Relaxed structures from a DFT study of the reaction Mo(CH2CHCH2)Cp(CO)2* → Mo(CH2CHCH2)(CO)2* + (Cp)* on Mo(110) precovered with 11.4 H per nm²

They can include metastable forms and reference structures, such as a clean host or a free molecule. Learned potentials proposed many of the starting structures, and made any amorphous part.

A slab (H20Mo100), relaxed in rev-vdW-DF2 with the first 50 atoms held:
120
Lattice="13.6343 0 0 -4.5448 12.8545 0 0 0 25" pbc="T T F"
Mo 0 0 6
Mo 2.727 0 6
Mo 5.454 0 6
Mo 8.181 0 6
Mo 10.907 0 6
Mo -0.909 2.571 6
Mo 1.818 2.571 6
Mo 4.545 2.571 6
Mo 7.272 2.571 6
Mo 9.998 2.571 6
Mo -1.818 5.142 6
Mo 0.909 5.142 6
Mo 3.636 5.142 6
Mo 6.363 5.142 6
Mo 9.089 5.142 6
Mo -2.727 7.713 6
Mo 0 7.713 6
Mo 2.727 7.713 6
Mo 5.454 7.713 6
Mo 8.181 7.713 6
Mo -3.636 10.284 6
Mo -0.909 10.284 6
Mo 1.818 10.284 6
Mo 4.545 10.284 6
Mo 7.272 10.284 6
Mo 0.909 1.286 8.226
Mo 3.636 1.286 8.226
Mo 6.363 1.286 8.226
Mo 9.089 1.286 8.226
Mo 11.816 1.286 8.226
Mo 0 3.856 8.226
Mo 2.727 3.856 8.226
Mo 5.454 3.856 8.226
Mo 8.181 3.856 8.226
Mo 10.907 3.856 8.226
Mo -0.909 6.427 8.226
Mo 1.818 6.427 8.226
Mo 4.545 6.427 8.226
Mo 7.272 6.427 8.226
Mo 9.999 6.427 8.226
Mo -1.818 8.998 8.226
Mo 0.909 8.998 8.226
Mo 3.636 8.998 8.226
Mo 6.363 8.998 8.226
Mo 9.089 8.998 8.226
Mo -2.727 11.569 8.226
Mo 0 11.569 8.226
Mo 2.727 11.569 8.226
Mo 5.454 11.569 8.226
Mo 8.181 11.569 8.226
Mo 7.275 2.568 10.45
Mo -1.81 5.132 10.45
Mo 0.924 5.126 10.449
Mo 3.654 5.128 10.443
Mo 6.364 5.137 10.447
Mo 0.02 7.703 10.448
Mo -3.625 10.276 10.446
Mo 7.28 10.283 10.448
Mo -4.544 12.849 10.45
Mo 5.457 0.003 10.452
Mo 1.82 2.567 10.454
Mo 4.549 2.571 10.451
Mo 9.998 2.564 10.452
Mo 12.723 2.569 10.455
Mo 9.089 5.136 10.456
Mo -2.714 7.703 10.452
Mo 2.739 7.705 10.458
Mo 5.459 7.715 10.454
Mo 8.184 7.714 10.451
Mo -0.897 10.276 10.451
Mo 1.828 10.282 10.456
Mo 4.554 10.284 10.451
Mo -1.819 12.853 10.451
Mo 3.642 12.853 10.452
Mo 6.367 12.852 10.452
Mo 11.842 1.249 12.643
Mo 3.655 1.253 12.611
Mo 6.356 1.291 12.607
Mo 9.091 1.287 12.64
Mo 0.045 3.824 12.619
Mo 2.756 3.833 12.609
Mo 10.956 3.829 12.644
Mo 5.458 3.85 12.584
Mo 8.175 3.862 12.608
Mo -0.84 6.381 12.617
Mo 1.87 6.386 12.591
Mo 4.606 6.388 12.601
Mo 7.315 6.42 12.615
Mo -1.762 8.96 12.629
Mo 9.144 8.971 12.637
Mo -2.683 11.53 12.641
Mo 0.038 11.527 12.65
Mo 2.765 11.541 12.638
Mo 5.491 11.541 12.63
Mo 8.228 11.539 12.627
Mo 0.949 1.243 12.656
Mo 10.055 6.406 12.652
Mo 0.97 8.957 12.653
Mo 3.698 8.962 12.661
Mo 6.417 8.972 12.655
H 2.216 0.341 13.742
H 4.93 0.354 13.713
H 7.642 0.383 13.704
H 10.379 0.365 13.713
H 13.119 0.354 13.737
H 1.337 2.921 13.726
H 12.233 2.925 13.725
H 9.465 2.956 13.706
H 8.583 5.51 13.719
H 11.34 5.492 13.737
H -0.471 8.04 13.719
H 2.263 8.034 13.729
H 4.987 8.042 13.736
H 7.7 8.078 13.739
H 10.421 8.075 13.737
H -1.412 10.626 13.74
H 1.314 10.628 13.742
H 4.034 10.644 13.74
H 6.766 10.644 13.728
H 9.494 10.641 13.735
